Relaxed surfaces of Rb4OsO4 (C2/m)

Miller indices refer to the conventional cell with roughly a = 10.1 Å, b = 6.6 Å, c = 6.4 Å, beta = 107.9°. A slab's termination, or an adsorbate's site, needn't be the most stable one. Unless it was free, the lattice is the bulk crystal's, which may come from another functional.

A (001) slab (16 O, 4 Os and 16 Rb atoms), relaxed in r2SCAN:
36
Lattice="5.8573 0 0 1.3256 10.8027 0 0 0 29.2106" pbc="T T F"
Rb 1.087 3.219 8.136
Rb 4.666 8.63 8.136
O 0.654 1.917 10.366
O 2.102 4.098 10.357
O 4.244 7.319 10.365
O 5.693 9.499 10.356
Rb 3.704 1.461 10.563
Rb 1.437 6.862 10.562
Os 0.871 3.331 11.558
Os 4.462 8.732 11.558
Rb 3.914 5.195 12.147
Rb 1.649 10.597 12.145
O 5.46 2.552 12.721
O 1.087 4.78 12.716
O 3.194 7.954 12.721
O 4.68 10.18 12.716
Rb 3.103 1.843 14.057
Rb 6.695 7.244 14.056
Rb 6.086 3.731 15.154
Rb 3.82 9.133 15.153
O 2.243 0.795 16.495
O 3.729 3.021 16.49
O 5.836 6.195 16.495
O 1.463 8.423 16.489
Rb 5.274 0.379 17.066
Rb 3.01 5.78 17.064
Os 2.461 2.243 17.653
Os 6.053 7.644 17.652
Rb 5.487 4.113 18.648
Rb 3.219 9.514 18.647
O 2.679 3.656 18.846
O 6.269 9.059 18.845
O 1.23 1.476 18.854
O 4.821 6.877 18.853
Rb 2.257 2.346 21.075
Rb 5.836 7.756 21.075

A (001) slab with OH added as an adsorbate (1 H, 33 O, 8 Os and 32 Rb atoms, net moment 0.7 μB), relaxed in r2SCAN with the first 36 atoms held:
74
Lattice="-4.5317 10.8027 0 -11.7147 0 0 0 0 29.2106" pbc="T T F"
Rb -10.628 3.219 6.886
Rb -4.77 3.219 6.886
Rb -12.906 8.63 6.886
Rb -7.048 8.63 6.886
O -11.06 1.917 9.116
O -5.203 1.917 9.116
O -9.613 4.098 9.107
O -3.755 4.098 9.107
O -13.328 7.319 9.115
O -7.47 7.319 9.115
O -11.879 9.499 9.106
O -6.021 9.499 9.106
Rb -8.011 1.461 9.313
Rb -2.153 1.461 9.313
Rb -10.278 6.862 9.312
Rb -4.421 6.862 9.312
Os -10.844 3.331 10.308
Os -4.987 3.331 10.308
Os -13.11 8.732 10.308
Os -7.252 8.732 10.308
Rb -13.658 5.195 10.897
Rb -7.801 5.195 10.897
Rb -15.923 10.597 10.895
Rb -10.066 10.597 10.895
O -12.112 2.552 11.471
O -6.255 2.552 11.471
O -10.628 4.78 11.466
O -4.77 4.78 11.466
O -14.378 7.954 11.471
O -8.521 7.954 11.471
O -12.892 10.18 11.466
O -7.035 10.18 11.466
Rb -8.612 1.843 12.807
Rb -2.754 1.843 12.807
Rb -10.877 7.244 12.806
Rb -5.02 7.244 12.806
Rb -11.475 3.733 13.915
Rb -5.636 3.745 13.905
Rb -13.767 9.137 13.905
Rb -7.885 9.134 13.905
O -9.488 0.807 15.224
O -3.611 0.834 15.218
O -7.998 3.037 15.228
O -10.294 8.415 15.215
O -2.085 3.012 15.275
O -11.699 6.155 15.275
O -5.837 6.185 15.281
O -4.35 8.388 15.266
Rb -6.473 0.409 15.655
Rb -0.558 0.381 15.793
Rb -8.708 5.761 15.809
Rb -2.803 5.767 15.925
Os -9.252 2.249 16.395
Os -3.403 2.249 16.398
Os -5.659 7.646 16.422
Os -11.514 7.668 16.396
O -4.799 1.552 17.446
O -11.418 9.224 17.447
Rb -14.335 9.531 17.436
Rb -8.553 9.566 17.442
Rb -12.017 4.088 17.46
Rb -6.228 4.123 17.452
O -10.475 1.479 17.602
O -9.02 3.657 17.606
O -6.937 6.905 17.58
O -5.461 9.078 17.569
O -3.078 3.495 17.697
O -12.542 6.883 17.694
Rb -3.677 1.606 19.789
Rb -9.323 2.268 19.799
Rb -11.037 8.153 19.786
Rb -6.328 8.054 19.859
O -8.597 9.6 20.286
H -8.678 9.657 21.244

A (001) slab with OH added as an adsorbate (1 H, 33 O, 8 Os and 32 Rb atoms, net moment 0.6 μB), relaxed in r2SCAN with the first 36 atoms held:
74
Lattice="-4.5317 10.8027 0 -11.7147 0 0 0 0 29.2106" pbc="T T F"
Rb -10.628 3.219 6.886
Rb -4.77 3.219 6.886
Rb -12.906 8.63 6.886
Rb -7.048 8.63 6.886
O -11.06 1.917 9.116
O -5.203 1.917 9.116
O -9.613 4.098 9.107
O -3.755 4.098 9.107
O -13.328 7.319 9.115
O -7.47 7.319 9.115
O -11.879 9.499 9.106
O -6.021 9.499 9.106
Rb -8.011 1.461 9.313
Rb -2.153 1.461 9.313
Rb -10.278 6.862 9.312
Rb -4.421 6.862 9.312
Os -10.844 3.331 10.308
Os -4.987 3.331 10.308
Os -13.11 8.732 10.308
Os -7.252 8.732 10.308
Rb -13.658 5.195 10.897
Rb -7.801 5.195 10.897
Rb -15.923 10.597 10.895
Rb -10.066 10.597 10.895
O -12.112 2.552 11.471
O -6.255 2.552 11.471
O -10.628 4.78 11.466
O -4.77 4.78 11.466
O -14.378 7.954 11.471
O -8.521 7.954 11.471
O -12.892 10.18 11.466
O -7.035 10.18 11.466
Rb -8.612 1.843 12.807
Rb -2.754 1.843 12.807
Rb -10.877 7.244 12.806
Rb -5.02 7.244 12.806
Rb -11.517 3.742 13.901
Rb -5.611 3.723 13.904
Rb -13.76 9.13 13.924
Rb -7.893 9.131 13.902
O -9.479 0.835 15.246
O -3.616 0.788 15.234
O -2.149 3.034 15.245
O -5.871 6.178 15.241
O -10.22 8.38 15.24
O -4.41 8.428 15.218
O -7.941 2.994 15.253
O -11.742 6.215 15.267
Rb -0.614 0.35 15.769
Rb -6.42 0.368 15.817
Rb -8.673 5.785 15.817
Rb -2.863 5.777 15.835
Os -3.402 2.24 16.405
Os -9.279 2.268 16.39
Os -11.505 7.633 16.427
Os -5.65 7.642 16.39
Rb -6.215 4.1 17.387
Rb -8.433 9.508 17.408
O -10.642 1.591 17.487
Rb -12.121 4.106 17.461
Rb -14.347 9.601 17.541
O -4.63 1.463 17.596
O -8.993 3.598 17.605
O -3.198 3.659 17.614
O -12.776 6.903 17.598
O -6.856 6.861 17.611
O -11.192 8.99 17.603
O -5.447 9.066 17.586
H -12.272 10.509 19.378
Rb -3.744 2.411 19.828
Rb -5.626 7.65 19.767
Rb -9.501 1.994 19.863
Rb -11.997 7.891 19.941
O -12.991 10.369 20.008

A (001) slab (32 O, 8 Os and 32 Rb atoms), relaxed in r2SCAN with the first 36 atoms held:
72
Lattice="-4.5317 10.8027 0 -11.7147 0 0 0 0 29.2106" pbc="T T F"
Rb -10.628 3.219 6.886
Rb -4.77 3.219 6.886
Rb -12.906 8.63 6.886
Rb -7.048 8.63 6.886
O -11.06 1.917 9.116
O -5.203 1.917 9.116
O -9.613 4.098 9.107
O -3.755 4.098 9.107
O -13.328 7.319 9.115
O -7.47 7.319 9.115
O -11.879 9.499 9.106
O -6.021 9.499 9.106
Rb -8.011 1.461 9.313
Rb -2.153 1.461 9.313
Rb -10.278 6.862 9.312
Rb -4.421 6.862 9.312
Os -10.844 3.331 10.308
Os -4.987 3.331 10.308
Os -13.11 8.732 10.308
Os -7.252 8.732 10.308
Rb -13.658 5.195 10.897
Rb -7.801 5.195 10.897
Rb -15.923 10.597 10.895
Rb -10.066 10.597 10.895
O -12.112 2.552 11.471
O -6.255 2.552 11.471
O -10.628 4.78 11.466
O -4.77 4.78 11.466
O -14.378 7.954 11.471
O -8.521 7.954 11.471
O -12.892 10.18 11.466
O -7.035 10.18 11.466
Rb -8.612 1.843 12.807
Rb -2.754 1.843 12.807
Rb -10.877 7.244 12.806
Rb -5.02 7.244 12.806
Rb -11.497 3.744 13.898
Rb -5.625 3.717 13.894
Rb -13.75 9.121 13.893
Rb -7.904 9.145 13.897
O -3.599 0.772 15.244
O -7.988 3.017 15.248
O -11.721 6.175 15.247
O -10.242 8.416 15.246
O -4.395 8.418 15.25
O -9.479 0.822 15.265
O -2.119 3.013 15.251
O -5.884 6.22 15.266
Rb -6.421 0.378 15.796
Rb -0.607 0.38 15.827
Rb -8.731 5.783 15.823
Rb -2.829 5.779 15.8
Os -9.259 2.239 16.417
Os -3.401 2.248 16.4
Os -5.667 7.639 16.416
Os -11.523 7.65 16.4
Rb -12.128 4.128 17.411
Rb -6.201 4.098 17.424
Rb -14.324 9.498 17.426
Rb -8.535 9.529 17.407
O -10.499 1.472 17.609
O -4.64 1.491 17.592
O -9.023 3.616 17.6
O -3.208 3.69 17.591
O -12.764 6.896 17.595
O -6.91 6.873 17.606
O -5.429 9.013 17.602
O -11.327 9.092 17.587
Rb -3.582 2.364 19.818
Rb -11.696 7.767 19.817
Rb -9.547 2.341 19.881
Rb -5.963 7.738 19.881

A (001) slab with O2H added as an adsorbate (1 H, 34 O, 8 Os and 32 Rb atoms, net moment 0.3 μB), relaxed in r2SCAN with the first 36 atoms held:
75
Lattice="-4.5317 10.8027 0 -11.7147 0 0 0 0 29.2106" pbc="T T F"
Rb -10.628 3.219 6.886
Rb -4.77 3.219 6.886
Rb -12.906 8.63 6.886
Rb -7.048 8.63 6.886
O -11.06 1.917 9.116
O -5.203 1.917 9.116
O -9.613 4.098 9.107
O -3.755 4.098 9.107
O -13.328 7.319 9.115
O -7.47 7.319 9.115
O -11.879 9.499 9.106
O -6.021 9.499 9.106
Rb -8.011 1.461 9.313
Rb -2.153 1.461 9.313
Rb -10.278 6.862 9.312
Rb -4.421 6.862 9.312
Os -10.844 3.331 10.308
Os -4.987 3.331 10.308
Os -13.11 8.732 10.308
Os -7.252 8.732 10.308
Rb -13.658 5.195 10.897
Rb -7.801 5.195 10.897
Rb -15.923 10.597 10.895
Rb -10.066 10.597 10.895
O -12.112 2.552 11.471
O -6.255 2.552 11.471
O -10.628 4.78 11.466
O -4.77 4.78 11.466
O -14.378 7.954 11.471
O -8.521 7.954 11.471
O -12.892 10.18 11.466
O -7.035 10.18 11.466
Rb -8.612 1.843 12.807
Rb -2.754 1.843 12.807
Rb -10.877 7.244 12.806
Rb -5.02 7.244 12.806
Rb -11.473 3.73 13.896
Rb -5.647 3.753 13.908
Rb -13.736 9.136 13.903
Rb -7.91 9.124 13.925
O -9.458 0.78 15.22
O -3.62 0.842 15.243
O -2.1 3.017 15.232
O -11.732 6.182 15.242
O -5.865 6.186 15.249
O -10.276 8.433 15.214
O -7.995 3.027 15.264
O -4.399 8.404 15.276
Rb -6.456 0.351 15.797
Rb -0.566 0.387 15.761
Rb -2.836 5.786 15.819
Rb -8.691 5.77 15.851
Os -9.252 2.238 16.401
Os -3.411 2.271 16.386
Os -11.511 7.645 16.392
Os -5.654 7.647 16.424
Rb -12.062 4.123 17.357
Rb -14.329 9.516 17.421
O -10.511 1.471 17.549
O -4.725 1.568 17.522
Rb -6.235 4.074 17.475
Rb -8.461 9.58 17.545
O -9.045 3.643 17.643
O -3.118 3.607 17.59
O -12.711 6.862 17.619
O -6.838 6.895 17.613
O -11.309 9.069 17.584
O -5.434 9.122 17.6
H -5.814 10.183 18.856
O -5.996 10.62 19.737
Rb -3.307 1.85 19.819
Rb -9.739 2.373 19.815
Rb -11.434 7.646 19.759
Rb -5.91 7.817 19.961
O -7.32 10.045 20.121

A (001) slab with O2H added as an adsorbate (1 H, 34 O, 8 Os and 32 Rb atoms, net moment 1.4 μB), relaxed in r2SCAN with the first 36 atoms held:
75
Lattice="-4.5317 10.8027 0 -11.7147 0 0 0 0 29.2106" pbc="T T F"
Rb -10.628 3.219 6.886
Rb -4.77 3.219 6.886
Rb -12.906 8.63 6.886
Rb -7.048 8.63 6.886
O -11.06 1.917 9.116
O -5.203 1.917 9.116
O -9.613 4.098 9.107
O -3.755 4.098 9.107
O -13.328 7.319 9.115
O -7.47 7.319 9.115
O -11.879 9.499 9.106
O -6.021 9.499 9.106
Rb -8.011 1.461 9.313
Rb -2.153 1.461 9.313
Rb -10.278 6.862 9.312
Rb -4.421 6.862 9.312
Os -10.844 3.331 10.308
Os -4.987 3.331 10.308
Os -13.11 8.732 10.308
Os -7.252 8.732 10.308
Rb -13.658 5.195 10.897
Rb -7.801 5.195 10.897
Rb -15.923 10.597 10.895
Rb -10.066 10.597 10.895
O -12.112 2.552 11.471
O -6.255 2.552 11.471
O -10.628 4.78 11.466
O -4.77 4.78 11.466
O -14.378 7.954 11.471
O -8.521 7.954 11.471
O -12.892 10.18 11.466
O -7.035 10.18 11.466
Rb -8.612 1.843 12.807
Rb -2.754 1.843 12.807
Rb -10.877 7.244 12.806
Rb -5.02 7.244 12.806
Rb -11.486 3.738 13.907
Rb -5.621 3.732 13.914
Rb -13.744 9.137 13.892
Rb -7.911 9.134 13.906
O -9.486 0.833 15.203
O -3.635 0.808 15.222
O -2.135 3.032 15.235
O -4.438 8.405 15.222
O -7.949 3.01 15.274
O -11.689 6.179 15.286
O -5.844 6.152 15.275
O -10.211 8.386 15.267
Rb -0.616 0.417 15.665
Rb -6.419 0.38 15.779
Rb -2.85 5.751 15.821
Rb -8.665 5.757 15.929
Os -9.258 2.239 16.399
Os -3.396 2.245 16.396
Os -11.519 7.642 16.423
Os -5.661 7.663 16.402
O -5.566 9.222 17.447
Rb -8.488 9.528 17.436
Rb -14.412 9.553 17.371
O -10.63 1.521 17.471
Rb -12.074 4.111 17.454
Rb -6.168 4.076 17.454
O -4.633 1.476 17.595
O -3.154 3.64 17.618
O -12.785 6.893 17.589
O -11.341 9.085 17.557
O -8.943 3.498 17.701
O -6.681 6.876 17.696
Rb -9.466 1.642 19.779
Rb -3.488 2.235 19.795
Rb -5.18 8.171 19.813
Rb -12.206 8.072 19.871
O -14.488 9.667 20.25
O -14.532 8.718 21.391
H -14.584 9.32 22.14

A (001) slab with O2H added as an adsorbate (1 H, 34 O, 8 Os and 32 Rb atoms, net moment 0.8 μB), relaxed in r2SCAN with the first 36 atoms held:
75
Lattice="-4.5317 10.8027 0 -11.7147 0 0 0 0 29.2106" pbc="T T F"
Rb -10.628 3.219 6.886
Rb -4.77 3.219 6.886
Rb -12.906 8.63 6.886
Rb -7.048 8.63 6.886
O -11.06 1.917 9.116
O -5.203 1.917 9.116
O -9.613 4.098 9.107
O -3.755 4.098 9.107
O -13.328 7.319 9.115
O -7.47 7.319 9.115
O -11.879 9.499 9.106
O -6.021 9.499 9.106
Rb -8.011 1.461 9.313
Rb -2.153 1.461 9.313
Rb -10.278 6.862 9.312
Rb -4.421 6.862 9.312
Os -10.844 3.331 10.308
Os -4.987 3.331 10.308
Os -13.11 8.732 10.308
Os -7.252 8.732 10.308
Rb -13.658 5.195 10.897
Rb -7.801 5.195 10.897
Rb -15.923 10.597 10.895
Rb -10.066 10.597 10.895
O -12.112 2.552 11.471
O -6.255 2.552 11.471
O -10.628 4.78 11.466
O -4.77 4.78 11.466
O -14.378 7.954 11.471
O -8.521 7.954 11.471
O -12.892 10.18 11.466
O -7.035 10.18 11.466
Rb -8.612 1.843 12.807
Rb -2.754 1.843 12.807
Rb -10.877 7.244 12.806
Rb -5.02 7.244 12.806
Rb -11.478 3.731 13.915
Rb -5.632 3.739 13.906
Rb -13.77 9.135 13.906
Rb -7.884 9.136 13.894
O -9.493 0.807 15.223
O -3.627 0.831 15.204
O -7.995 3.031 15.233
O -10.295 8.408 15.22
O -2.09 3.01 15.276
O -11.702 6.153 15.276
O -5.839 6.183 15.286
O -4.353 8.383 15.27
Rb -6.477 0.417 15.661
Rb -0.562 0.378 15.789
Rb -8.71 5.752 15.816
Rb -2.808 5.759 15.929
Os -9.253 2.243 16.397
Os -3.403 2.241 16.398
Os -5.663 7.641 16.426
Os -11.517 7.665 16.4
O -11.418 9.223 17.446
Rb -14.339 9.525 17.438
Rb -8.557 9.559 17.371
O -4.781 1.528 17.463
Rb -12.026 4.078 17.457
Rb -6.22 4.115 17.451
O -10.483 1.473 17.601
O -9.017 3.643 17.614
O -6.936 6.896 17.587
O -5.472 9.075 17.568
O -3.087 3.501 17.7
O -12.541 6.879 17.695
Rb -3.641 1.661 19.783
Rb -9.331 2.242 19.798
Rb -11.035 8.163 19.808
Rb -6.366 8.068 19.875
O -8.637 9.677 20.242
O -8.684 8.743 21.396
H -8.745 9.358 22.134

A (001) slab (32 O, 8 Os and 32 Rb atoms, net moment 1.1 μB), relaxed in r2SCAN with the first 36 atoms held:
72
Lattice="-4.5317 10.8027 0 -11.7147 0 0 0 0 29.2106" pbc="T T F"
Rb -10.628 3.219 6.886
Rb -4.77 3.219 6.886
Rb -12.906 8.63 6.886
Rb -7.048 8.63 6.886
O -11.06 1.917 9.116
O -5.203 1.917 9.116
O -9.613 4.098 9.107
O -3.755 4.098 9.107
O -13.328 7.319 9.115
O -7.47 7.319 9.115
O -11.879 9.499 9.106
O -6.021 9.499 9.106
Rb -8.011 1.461 9.313
Rb -2.153 1.461 9.313
Rb -10.278 6.862 9.312
Rb -4.421 6.862 9.312
Os -10.844 3.331 10.308
Os -4.987 3.331 10.308
Os -13.11 8.732 10.308
Os -7.252 8.732 10.308
Rb -13.658 5.195 10.897
Rb -7.801 5.195 10.897
Rb -15.923 10.597 10.895
Rb -10.066 10.597 10.895
O -12.112 2.552 11.471
O -6.255 2.552 11.471
O -10.628 4.78 11.466
O -4.77 4.78 11.466
O -14.378 7.954 11.471
O -8.521 7.954 11.471
O -12.892 10.18 11.466
O -7.035 10.18 11.466
Rb -8.612 1.843 12.807
Rb -2.754 1.843 12.807
Rb -10.877 7.244 12.806
Rb -5.02 7.244 12.806
Rb -11.487 3.735 13.902
Rb -5.621 3.738 13.904
Rb -13.747 9.138 13.903
Rb -7.891 9.132 13.9
O -9.472 0.792 15.238
O -3.621 0.802 15.234
O -7.987 3.026 15.24
O -2.122 3.026 15.241
O -11.736 6.2 15.248
O -5.866 6.185 15.242
O -10.246 8.425 15.235
O -4.399 8.425 15.25
Rb -6.443 0.384 15.8
Rb -0.576 0.391 15.819
Rb -8.694 5.787 15.815
Rb -2.846 5.775 15.834
Os -3.391 2.247 16.398
Os -9.244 2.252 16.4
Os -11.513 7.65 16.402
Os -5.654 7.654 16.404
Rb -12.065 4.124 17.399
Rb -6.211 4.122 17.389
Rb -14.346 9.526 17.396
Rb -8.489 9.539 17.374
O -10.463 1.491 17.603
O -4.638 1.488 17.592
O -3.151 3.643 17.615
O -9.017 3.676 17.602
O -12.735 6.888 17.616
O -6.864 6.891 17.602
O -11.295 9.073 17.586
O -5.444 9.093 17.601
Rb -3.585 2.301 19.811
Rb -9.402 2.36 19.808
Rb -11.69 7.786 19.817
Rb -5.892 7.842 19.823
